Relaxed structures: Ta(110) on Al2O3(11−20) (corundum structure)

The metal film is strained to fit the substrate, and the learned potential PET-MAD placed it. DFT then relaxed the substrate's upper half and the film's two nearest planes, with the rest of the film rigid.

The substrate's slab alone (32 Al and 48 O atoms), relaxed in r2SCAN+rVV10:
80
Lattice="-6.4652 5.094 0 -7.5065 -5.094 0 0 0 28.9528" pbc="T T F"
O -8.734 -0.003 5.5
O -1.748 -0.003 5.5
O -6.476 -1.809 5.753
O -10.989 1.808 5.753
O -4.003 1.808 5.753
O -5.955 3.285 5.753
Al -8.089 -1.332 6.388
Al -9.378 1.327 6.387
Al -2.392 1.327 6.387
Al -7.568 3.762 6.388
Al -6.262 -3.488 6.475
Al -11.724 -1.608 6.476
Al -4.738 -1.608 6.476
Al -5.741 1.606 6.475
O -8.024 -3.317 7.043
O -9.964 -1.778 7.046
O -2.978 -1.778 7.046
O -7.503 1.777 7.043
O -12.226 0 7.277
O -5.24 0 7.277
O -5.5 -2.547 7.971
O -4.98 2.546 7.971
O -7.736 -0.761 8.097
O -9.729 0.761 8.097
O -2.744 0.761 8.097
O -7.215 4.333 8.097
Al -8.445 -4.03 8.76
Al -9.541 -1.064 8.76
Al -2.555 -1.064 8.76
Al -6.073 -1.021 8.82
Al -11.392 1.021 8.821
Al -4.406 1.021 8.821
Al -7.925 1.064 8.76
Al -5.553 4.073 8.82
O -6.75 -4.314 9.521
O -11.235 -0.78 9.521
O -4.249 -0.781 9.521
O -6.23 0.78 9.521
O -8.993 -2.547 9.713
O -8.472 2.547 9.713
O -8.732 0 10.282
O -1.747 0 10.282
O -6.49 -1.76 10.479
O -10.975 1.76 10.479
O -3.99 1.76 10.479
O -5.969 3.334 10.479
Al -6.334 -3.57 11.158
Al -11.652 -1.524 11.157
Al -8.186 -1.483 11.224
Al -4.666 -1.524 11.157
Al -9.279 1.482 11.224
Al -5.813 1.524 11.158
Al -2.293 1.482 11.224
Al -7.666 3.611 11.224
O -7.997 -3.309 11.88
O -9.988 -1.786 11.88
O -3.002 -1.786 11.88
O -7.476 1.785 11.88
O -12.226 0 12.009
O -5.24 0 12.009
O -5.5 -2.548 12.713
O -4.979 2.546 12.713
O -7.764 -0.77 12.94
O -9.702 0.769 12.938
O -2.716 0.769 12.938
O -7.243 4.324 12.94
Al -6.001 -0.942 13.507
Al -11.463 0.94 13.507
Al -4.478 0.94 13.507
Al -5.481 4.152 13.507
Al -8.348 -3.88 13.594
Al -9.637 -1.217 13.595
Al -2.651 -1.217 13.595
Al -7.828 1.214 13.594
O -6.737 -4.359 14.23
O -11.248 -0.736 14.23
O -4.262 -0.736 14.23
O -6.217 0.734 14.23
O -8.993 -2.549 14.48
O -8.472 2.545 14.48

The strained film alone (40 Ta atoms), relaxed in r2SCAN+rVV10:
40
Lattice="-6.4652 5.094 0 -7.5065 -5.094 0 0 0 28.9528" pbc="T T F"
Ta -8.809 -3.692 16.345
Ta -6.014 -3.692 16.345
Ta -10.644 -1.145 16.345
Ta -7.85 -1.145 16.345
Ta -5.055 -1.145 16.345
Ta -2.261 -1.145 16.345
Ta -9.685 1.402 16.345
Ta -6.891 1.402 16.345
Ta -4.097 1.402 16.345
Ta -5.932 3.949 16.345
Ta -9.729 -2.42 18.719
Ta -6.934 -2.42 18.719
Ta -4.14 -2.42 18.719
Ta -11.564 0.127 18.719
Ta -8.77 0.127 18.719
Ta -5.976 0.127 18.719
Ta -3.181 0.127 18.719
Ta -0.387 0.127 18.719
Ta -7.811 2.674 18.719
Ta -5.017 2.674 18.719
Ta -8.813 -3.696 21.105
Ta -6.019 -3.696 21.105
Ta -10.649 -1.149 21.105
Ta -7.854 -1.149 21.105
Ta -5.06 -1.149 21.105
Ta -2.266 -1.149 21.105
Ta -9.69 1.398 21.105
Ta -6.895 1.398 21.105
Ta -4.101 1.398 21.105
Ta -5.936 3.945 21.105
Ta -9.731 -2.422 23.436
Ta -6.936 -2.423 23.436
Ta -4.142 -2.422 23.436
Ta -11.566 0.124 23.436
Ta -8.772 0.124 23.436
Ta -5.978 0.124 23.436
Ta -3.183 0.124 23.436
Ta -0.389 0.124 23.436
Ta -7.813 2.671 23.436
Ta -5.019 2.671 23.436
